Relaxed structures: Sc2Pt2Ga

Films of Sc2Pt2Ga with (100) faces were cut to different thicknesses. Each has the bulk's composition, and bare surfaces. Indices refer to the conventional cell of the ordered crystal (Immm). The in-plane lattice was held at the bulk's, and all atoms relaxed.

The (100) surface of Sc2Pt2Ga (Immm), 4.2 Å film, relaxed in r2SCAN:
10
Lattice="5.4913 0 0 0 7.7487 0 0 0 15.1166" pbc="T T F"
Ga 0 0 6.149
Sc 2.746 1.686 6.542
Sc 2.746 6.063 6.542
Pt 1.288 3.875 6.874
Pt 4.203 3.875 6.874
Pt 1.457 0 8.243
Pt 4.034 0 8.243
Sc 0 2.189 8.574
Sc 0 5.56 8.574
Ga 2.746 3.875 8.968

The (100) surface of Sc2Pt2Ga (Immm), 4.2 Å film, relaxed in PBEsol:
10
Lattice="5.4508 0 0 0 7.6879 0 0 0 15.1166" pbc="T T F"
Ga 0 0 6.178
Sc 2.725 1.648 6.57
Sc 2.725 6.041 6.57
Pt 1.283 3.844 6.822
Pt 4.168 3.844 6.822
Pt 1.442 0 8.295
Pt 4.009 0 8.295
Sc 0 2.197 8.547
Sc 0 5.492 8.547
Ga 2.725 3.844 8.939

The (100) surface of Sc2Pt2Ga (Immm), 6.3 Å film, relaxed in r2SCAN:
15
Lattice="5.4913 0 0 0 7.7487 0 0 0 17.2331" pbc="T T F"
Ga 0 0 6.473
Pt 1.261 3.875 6.535
Pt 4.231 3.875 6.535
Sc 2.746 1.686 6.874
Sc 2.746 6.063 6.874
Pt 1.403 0 8.617
Pt 4.089 0 8.617
Sc 0 2.384 8.617
Ga 2.746 3.875 8.617
Sc 0 5.365 8.617
Sc 2.746 1.686 10.359
Sc 2.746 6.063 10.359
Pt 1.261 3.875 10.699
Pt 4.231 3.875 10.699
Ga 0 0 10.76

The (100) surface of Sc2Pt2Ga (Immm), 6.3 Å film, relaxed in PBEsol:
15
Lattice="5.4508 0 0 0 7.6879 0 0 0 17.2331" pbc="T T F"
Ga 0 0 6.405
Pt 1.256 3.844 6.606
Pt 4.195 3.844 6.606
Sc 2.725 1.612 6.724
Sc 2.725 6.077 6.724
Pt 1.411 0 8.617
Pt 4.039 0 8.617
Sc 0 2.315 8.617
Ga 2.725 3.844 8.617
Sc 0 5.374 8.617
Sc 2.725 1.612 10.509
Sc 2.725 6.077 10.509
Pt 1.256 3.844 10.627
Pt 4.195 3.844 10.627
Ga 0 0 10.828

The (100) surface of Sc2Pt2Ga (Immm), 8.5 Å film, relaxed in r2SCAN:
20
Lattice="5.4913 0 0 0 7.7487 0 0 0 19.3496" pbc="T T F"
Ga 0 0.001 6.32
Sc 2.746 1.606 6.632
Pt 1.281 3.875 6.632
Pt 4.21 3.875 6.632
Sc 2.746 6.144 6.632
Pt 1.43 0.001 8.556
Pt 4.061 0.001 8.556
Sc 0 2.326 8.612
Sc 0 5.424 8.612
Ga 2.746 3.875 8.679
Ga 0 0 10.671
Sc 2.746 1.55 10.738
Sc 2.746 6.2 10.738
Pt 1.315 3.875 10.793
Pt 4.176 3.875 10.793
Pt 1.465 0.001 12.717
Pt 4.027 0.001 12.717
Sc 0 2.269 12.718
Sc 0 5.48 12.718
Ga 2.746 3.874 13.03

The (100) surface of Sc2Pt2Ga (Immm), 8.5 Å film, relaxed in PBEsol:
20
Lattice="5.4508 0 0 0 7.6879 0 0 0 19.3496" pbc="T T F"
Ga 0 0.001 6.324
Sc 2.725 1.589 6.646
Pt 1.274 3.845 6.634
Pt 4.177 3.845 6.634
Sc 2.725 6.1 6.646
Pt 1.419 0.001 8.56
Pt 4.032 0.001 8.56
Sc 0 2.313 8.61
Sc 0 5.376 8.61
Ga 2.725 3.845 8.681
Ga 0 0 10.668
Sc 2.725 1.532 10.739
Sc 2.725 6.157 10.739
Pt 1.306 3.844 10.789
Pt 4.145 3.844 10.789
Pt 1.452 0.001 12.715
Pt 3.999 0.001 12.715
Sc 0 2.256 12.704
Sc 0 5.433 12.704
Ga 2.725 3.844 13.025
